Relaxed structures: P63/mmc WS2(0001) on P63mc ZnO(0001)B

4 cells of WS2(0001) on 4 of ZnO(0001)B, with [2-1-10] along [11-20]; the film is strained by +2.0% and +2.0% in the plane and −0.6% along its normal. The learned potential PET-MAD placed the film on the substrate, for up to three pairs of terminations. DFT then relaxed up to 6 Å on each side of the interface, with the rest of the substrate held and the rest of the film rigid, and the same atoms of each slab alone.

The interface (36 O, 32 S, 16 W and 36 Zn atoms), relaxed in r2SCAN+rVV10:
120
Lattice="6.4641 0 0 3.232 5.5981 0 0 0 60.48" pbc="T T F"
Zn 3.262 1.895 7.357
Zn 6.437 1.898 7.363
Zn 4.85 4.635 7.362
O 1.617 0.942 7.617
O 4.85 0.963 7.63
O 3.241 3.739 7.63
O 6.46 3.741 7.634
Zn 4.848 0.887 9.564
Zn 3.189 3.76 9.568
Zn 6.507 3.761 9.571
Zn 1.617 0.937 9.702
O 3.239 1.874 10.244
O 6.459 1.873 10.244
O 4.848 4.663 10.245
O 8.081 4.67 10.283
Zn 3.232 1.866 12.219
Zn 6.464 1.866 12.219
Zn 4.848 4.665 12.219
Zn 8.08 4.665 12.219
O 1.616 0.933 12.845
O 4.848 0.933 12.845
O 3.232 3.732 12.845
O 6.464 3.732 12.845
Zn 1.616 0.933 14.82
Zn 4.848 0.933 14.82
Zn 3.232 3.732 14.82
Zn 6.464 3.732 14.82
O 3.232 1.866 15.445
O 6.464 1.866 15.445
O 4.848 4.665 15.445
O 8.08 4.665 15.445
Zn 3.232 1.866 17.421
Zn 6.464 1.866 17.421
Zn 4.848 4.665 17.421
Zn 8.08 4.665 17.421
O 1.616 0.933 18.046
O 4.848 0.933 18.046
O 3.232 3.732 18.046
O 6.464 3.732 18.046
Zn 1.616 0.933 20.022
Zn 4.848 0.933 20.022
Zn 3.232 3.732 20.022
Zn 6.464 3.732 20.022
O 3.232 1.866 20.647
O 6.464 1.866 20.647
O 4.848 4.665 20.647
O 8.08 4.665 20.647
Zn 3.232 1.866 22.623
Zn 6.464 1.866 22.623
Zn 4.848 4.665 22.623
Zn 8.08 4.665 22.623
O 1.616 0.933 23.248
O 4.848 0.933 23.248
O 3.232 3.732 23.248
O 6.464 3.732 23.248
Zn 1.615 0.888 25.234
Zn 4.847 0.929 25.183
Zn 3.267 3.749 25.234
Zn 6.427 3.749 25.234
O 3.231 1.863 25.782
O 6.463 1.863 25.782
O 8.079 4.662 25.782
O 4.847 4.662 26.015
Zn 3.341 1.797 27.725
Zn 6.352 1.797 27.725
Zn 8.079 4.787 27.726
Zn 4.847 4.659 28.088
O 4.847 0.927 28.455
O 1.615 1.039 28.472
O 3.134 3.67 28.473
O 6.56 3.67 28.474
Zn 1.615 2.793 29.396
S 4.849 2.784 31.594
S 3.232 5.584 31.594
S 6.465 5.584 31.594
S 1.617 2.785 31.675
W 4.849 0.919 33.145
W 1.617 0.892 33.155
W 3.256 3.731 33.155
W 6.442 3.731 33.155
S 1.617 2.785 34.679
S 4.849 2.782 34.697
S 3.23 5.585 34.697
S 6.467 5.585 34.697
S 3.23 1.851 37.841
S 6.462 1.851 37.841
S 4.846 4.651 37.841
S 8.078 4.651 37.841
W 1.615 0.918 39.386
W 4.847 0.918 39.386
W 3.231 3.717 39.386
W 6.463 3.717 39.386
S 3.23 1.852 40.93
S 6.462 1.852 40.93
S 4.846 4.651 40.93
S 8.078 4.651 40.93
S 1.616 0.918 44.017
S 4.848 0.918 44.017
S 3.232 3.717 44.017
S 6.464 3.717 44.017
W 3.232 1.851 45.562
W 6.464 1.851 45.562
W 4.848 4.65 45.562
W 8.08 4.65 45.562
S 1.615 0.918 47.106
S 4.847 0.918 47.106
S 3.231 3.717 47.106
S 6.463 3.717 47.106
S 3.231 1.851 50.16
S 6.463 1.851 50.16
S 4.847 4.65 50.16
S 8.079 4.65 50.16
W 1.615 0.919 51.705
W 4.847 0.919 51.705
W 3.231 3.718 51.705
W 6.463 3.718 51.705
S 3.232 1.853 53.25
S 6.464 1.853 53.25
S 4.848 4.652 53.25
S 8.08 4.652 53.25

The strained slab of P63/mmc WS2(0001) alone (32 S and 16 W atoms), relaxed in r2SCAN+rVV10:
48
Lattice="6.4641 0 0 3.232 5.5981 0 0 0 34.56" pbc="T T F"
S 1.613 2.785 6.488
S 4.845 2.785 6.488
S 3.229 5.584 6.488
S 6.461 5.584 6.488
W 1.613 0.919 8.03
W 4.845 0.919 8.03
W 3.229 3.718 8.03
W 6.461 3.718 8.03
S 1.613 2.785 9.57
S 4.845 2.785 9.57
S 3.229 5.584 9.57
S 6.461 5.584 9.57
S 3.231 1.853 12.613
S 6.463 1.853 12.613
S 4.847 4.652 12.613
S 8.079 4.652 12.613
W 1.616 0.92 14.157
W 4.848 0.92 14.157
W 3.232 3.719 14.157
W 6.464 3.719 14.157
S 3.231 1.853 15.701
S 6.463 1.853 15.701
S 4.847 4.652 15.701
S 8.079 4.652 15.701
S 1.617 0.92 18.788
S 4.849 0.92 18.788
S 3.233 3.719 18.788
S 6.465 3.719 18.788
W 3.233 1.853 20.333
W 6.465 1.853 20.333
W 4.849 4.652 20.333
W 8.081 4.652 20.333
S 1.616 0.92 21.878
S 4.848 0.92 21.878
S 3.232 3.719 21.878
S 6.464 3.719 21.878
S 3.232 1.852 24.932
S 6.464 1.852 24.932
S 4.848 4.651 24.932
S 8.08 4.651 24.932
W 1.616 0.921 26.476
W 4.848 0.921 26.476
W 3.232 3.72 26.476
W 6.464 3.72 26.476
S 3.233 1.854 28.021
S 6.465 1.854 28.021
S 4.849 4.653 28.021
S 8.081 4.653 28.021

The interface (36 O, 32 S, 16 W and 36 Zn atoms), relaxed in r2SCAN+rVV10:
120
Lattice="6.4641 0 0 3.232 5.5981 0 0 0 60.48" pbc="T T F"
O 6.467 0.006 6.966
Zn 1.461 0.849 7.993
Zn 5.008 0.848 7.991
Zn 3.236 3.92 7.989
O 3.234 1.876 8.424
Zn 6.466 3.741 8.628
O 6.464 1.903 8.884
O 4.874 4.66 8.889
O 8.056 4.659 8.887
Zn 3.234 1.869 10.503
Zn 6.466 1.839 10.834
Zn 4.822 4.685 10.838
Zn 8.108 4.684 10.836
O 1.668 0.968 11.37
O 4.8 0.967 11.368
O 3.234 3.676 11.369
O 6.465 3.735 11.406
Zn 1.616 0.933 13.349
Zn 4.848 0.933 13.349
Zn 3.232 3.732 13.349
Zn 6.464 3.732 13.349
O 3.232 1.866 13.974
O 6.464 1.866 13.974
O 4.848 4.665 13.974
O 8.08 4.665 13.974
Zn 3.232 1.866 15.95
Zn 6.464 1.866 15.95
Zn 4.848 4.665 15.95
Zn 8.08 4.665 15.95
O 1.616 0.933 16.575
O 4.848 0.933 16.575
O 3.232 3.732 16.575
O 6.464 3.732 16.575
Zn 1.616 0.933 18.551
Zn 4.848 0.933 18.551
Zn 3.232 3.732 18.551
Zn 6.464 3.732 18.551
O 3.232 1.866 19.176
O 6.464 1.866 19.176
O 4.848 4.665 19.176
O 8.08 4.665 19.176
Zn 3.232 1.866 21.152
Zn 6.464 1.866 21.152
Zn 4.848 4.665 21.152
Zn 8.08 4.665 21.152
O 1.616 0.933 21.777
O 4.848 0.933 21.777
O 3.232 3.732 21.777
O 6.464 3.732 21.777
Zn 1.616 0.933 23.753
Zn 4.848 0.933 23.753
Zn 3.232 3.732 23.753
Zn 6.464 3.732 23.753
O 3.232 1.866 24.378
O 6.464 1.866 24.378
O 4.848 4.665 24.378
O 8.08 4.665 24.378
Zn 3.221 1.855 26.345
Zn 6.473 1.855 26.345
Zn 4.847 4.671 26.346
Zn 8.079 4.66 26.34
O 1.615 0.928 26.92
O 4.847 0.914 26.994
O 3.218 3.734 26.995
O 6.477 3.734 26.995
Zn 1.614 0.923 28.938
Zn 4.846 1.162 28.94
Zn 3.437 3.603 28.941
Zn 6.255 3.602 28.94
O 3.196 1.837 29.479
O 6.495 1.836 29.479
O 4.846 4.693 29.48
S 1.612 0.913 32.04
S 4.844 0.894 32.028
S 3.213 3.721 32.028
S 6.475 3.721 32.028
W 4.844 2.778 33.547
W 1.612 2.775 33.574
W 3.231 5.579 33.574
W 6.457 5.579 33.574
S 1.612 0.912 35.121
S 4.844 0.921 35.106
S 3.236 3.707 35.106
S 6.452 3.707 35.106
S 3.225 1.829 38.256
S 6.457 1.829 38.256
S 4.841 4.628 38.256
S 8.073 4.628 38.256
W 1.609 2.762 39.801
W 4.841 2.762 39.801
W 3.225 5.561 39.801
W 6.457 5.561 39.801
S 3.225 1.829 41.345
S 6.457 1.829 41.345
S 4.841 4.628 41.345
S 8.073 4.628 41.345
S 1.61 2.763 44.432
S 4.842 2.763 44.432
S 3.226 5.562 44.432
S 6.458 5.562 44.432
W 3.226 1.83 45.977
W 6.458 1.83 45.977
W 4.842 4.629 45.977
W 8.074 4.629 45.977
S 1.61 2.762 47.521
S 4.842 2.762 47.521
S 3.226 5.561 47.521
S 6.458 5.561 47.521
S 3.226 1.83 50.575
S 6.458 1.83 50.575
S 4.842 4.629 50.575
S 8.074 4.629 50.575
W 1.609 2.761 52.12
W 4.841 2.761 52.12
W 3.225 5.56 52.12
W 6.457 5.56 52.12
S 3.227 1.828 53.664
S 6.459 1.828 53.664
S 4.843 4.627 53.664
S 8.075 4.627 53.664
